Relaxed structures: Fm-3m NdS(100) on I-42m Cu2CdSnTe4(001)

5 cells of NdS(100) on 2 of Cu2CdSnTe4(001), with [031] along [110]; the film is strained by −3.1% and −3.1% in the plane and +0.6% along its normal. The learned potential PET-MAD placed the film on the substrate, for up to three pairs of terminations. DFT then relaxed up to 6 Å on each side of the interface, with the rest of the substrate held and the rest of the film rigid, and the same atoms of each slab alone.

The interface (8 Cd, 16 Cu, 25 Nd, 25 S, 8 Sn and 32 Te atoms), relaxed in r2SCAN+rVV10:
114
Lattice="6.2137 6.2137 0 -6.2137 6.2137 0 0 0 51.2" pbc="T T F"
Te -1.33 1.679 6.886
Te 1.371 4.562 6.886
Cu -3.099 6.241 6.892
Cu 3.115 6.241 6.892
Te -1.33 7.892 6.886
Te 1.371 10.776 6.886
Cd -3.11 9.309 8.594
Cd 3.104 9.309 8.594
Sn -0.005 6.207 8.666
Sn -0.005 12.421 8.666
Te -1.558 4.668 10.402
Te 4.655 4.668 10.402
Te -4.664 7.753 10.403
Te 1.55 7.753 10.403
Cu 0 3.107 11.729
Cu -3.107 6.214 11.729
Cu 3.107 6.214 11.729
Cu 0 9.32 11.729
Te -1.566 1.566 13.063
Te -4.648 4.648 13.063
Te 1.566 4.648 13.063
Te -1.566 7.78 13.063
Cd 0 0 14.817
Sn -3.107 3.107 14.817
Sn 3.107 3.107 14.817
Cd 0 6.214 14.817
Te 1.566 1.566 16.57
Te -1.566 4.648 16.57
Te 4.648 4.648 16.57
Te 1.566 7.78 16.57
Cu 0 3.107 17.904
Cu -3.107 6.214 17.904
Cu 3.107 6.214 17.904
Cu 0 9.32 17.904
Te -1.541 1.541 19.238
Te -4.673 4.673 19.238
Te 1.541 4.673 19.238
Te -1.541 7.755 19.238
Sn 0 0 20.992
Cd -3.107 3.107 20.992
Cd 3.107 3.107 20.992
Sn 0 6.214 20.992
Te 1.541 1.541 22.746
Te -1.541 4.673 22.746
Te 4.673 4.673 22.746
Te 1.541 7.755 22.746
Cu 0 3.107 24.079
Cu -3.107 6.214 24.079
Cu 3.107 6.214 24.079
Cu 0 9.32 24.079
Te -4.525 4.549 25.447
Te 1.535 4.654 25.409
Te 4.59 7.8 25.428
Te -1.649 7.905 25.422
Cd -6.075 6.316 26.997
Cd -0.018 6.305 27.102
Sn 3.159 3.329 27.305
Sn -2.977 3.088 27.456
Cu -1.125 4.215 28.879
Te 0.53 2.362 29.013
Te 2.16 6.83 28.999
Te -0.169 10.438 29.017
Te -2.234 6.444 29.111
Cu -0.13 7.912 29.77
Nd 3.298 3.51 30.536
Nd 0.852 11.008 31.884
Nd -0.353 2.237 32.049
S -2.87 3.495 32.033
S 1.009 4.656 32.124
S 4.519 5.896 32.121
Nd -1.566 5.968 32.115
Nd 2.071 7.22 32.113
S -0.509 8.554 32.109
S -4.017 7.332 32.176
Nd -2.848 3.491 34.946
S 0.877 10.957 34.92
S -0.363 2.243 34.968
S 3.369 3.493 35.018
Nd 0.882 4.732 34.962
S -1.603 5.976 35.004
Nd 4.591 5.978 34.96
Nd -4.08 7.229 34.982
S 2.12 7.223 35.001
Nd -0.359 8.46 34.968
Nd -0.367 2.255 37.884
S -2.852 3.498 37.884
Nd 3.362 3.497 37.884
S 0.876 4.74 37.884
Nd -1.609 5.983 37.884
S 4.604 5.983 37.884
S -4.095 7.226 37.884
Nd 2.119 7.226 37.884
S -0.367 8.468 37.884
Nd 0.876 10.954 37.884
S -0.359 2.254 40.841
S 3.369 3.497 40.841
S -1.602 5.982 40.841
S 2.126 7.225 40.841
S 0.883 10.953 40.841
Nd -2.845 3.498 40.863
Nd 0.883 4.74 40.863
Nd 4.611 5.983 40.863
Nd -4.088 7.226 40.863
Nd -0.36 8.469 40.863
Nd -0.357 2.256 43.698
Nd 3.371 3.499 43.698
Nd -1.6 5.985 43.698
Nd 2.129 7.227 43.698
Nd 0.886 10.956 43.698
S -2.842 3.5 44.017
S 0.886 4.742 44.017
S 4.614 5.985 44.017
S -4.085 7.228 44.017
S -0.357 8.471 44.017

The strained slab of Fm-3m NdS(100) alone (25 Nd and 25 S atoms), relaxed in r2SCAN+rVV10:
50
Lattice="6.2137 6.2137 0 -6.2137 6.2137 0 0 0 25.6" pbc="T T F"
S -2.879 3.587 6.864
S 0.849 4.83 6.864
S 4.577 6.073 6.864
S -4.122 7.316 6.864
S -0.394 8.558 6.864
Nd -0.394 2.345 7.192
Nd 3.334 3.587 7.192
Nd -1.636 6.073 7.192
Nd 2.092 7.315 7.192
Nd 0.849 11.044 7.192
Nd -2.877 3.586 9.859
Nd 0.851 4.829 9.859
Nd 4.579 6.072 9.859
Nd -4.12 7.314 9.859
Nd -0.391 8.557 9.859
S -0.392 2.343 9.962
S 3.337 3.586 9.962
S -1.634 6.072 9.962
S 2.094 7.314 9.962
S 0.851 11.043 9.962
Nd -0.389 2.341 12.803
S -2.874 3.584 12.803
Nd 3.34 3.584 12.803
S 0.854 4.827 12.803
Nd -1.631 6.07 12.803
S 4.582 6.07 12.803
S -4.117 7.312 12.803
Nd 2.097 7.312 12.803
S -0.389 8.555 12.803
Nd 0.854 11.041 12.803
S -0.381 2.341 15.76
Nd -2.867 3.584 15.781
S 3.347 3.584 15.76
Nd 0.861 4.827 15.781
S -1.624 6.069 15.76
Nd 4.589 6.07 15.781
Nd -4.11 7.313 15.781
S 2.104 7.312 15.76
Nd -0.382 8.555 15.781
S 0.861 11.04 15.76
Nd -0.379 2.343 18.616
Nd 3.349 3.586 18.616
Nd -1.622 6.072 18.616
Nd 2.107 7.314 18.616
Nd 0.864 11.042 18.616
S -2.864 3.587 18.935
S 0.864 4.829 18.935
S 4.592 6.072 18.935
S -4.107 7.315 18.935
S -0.379 8.557 18.935
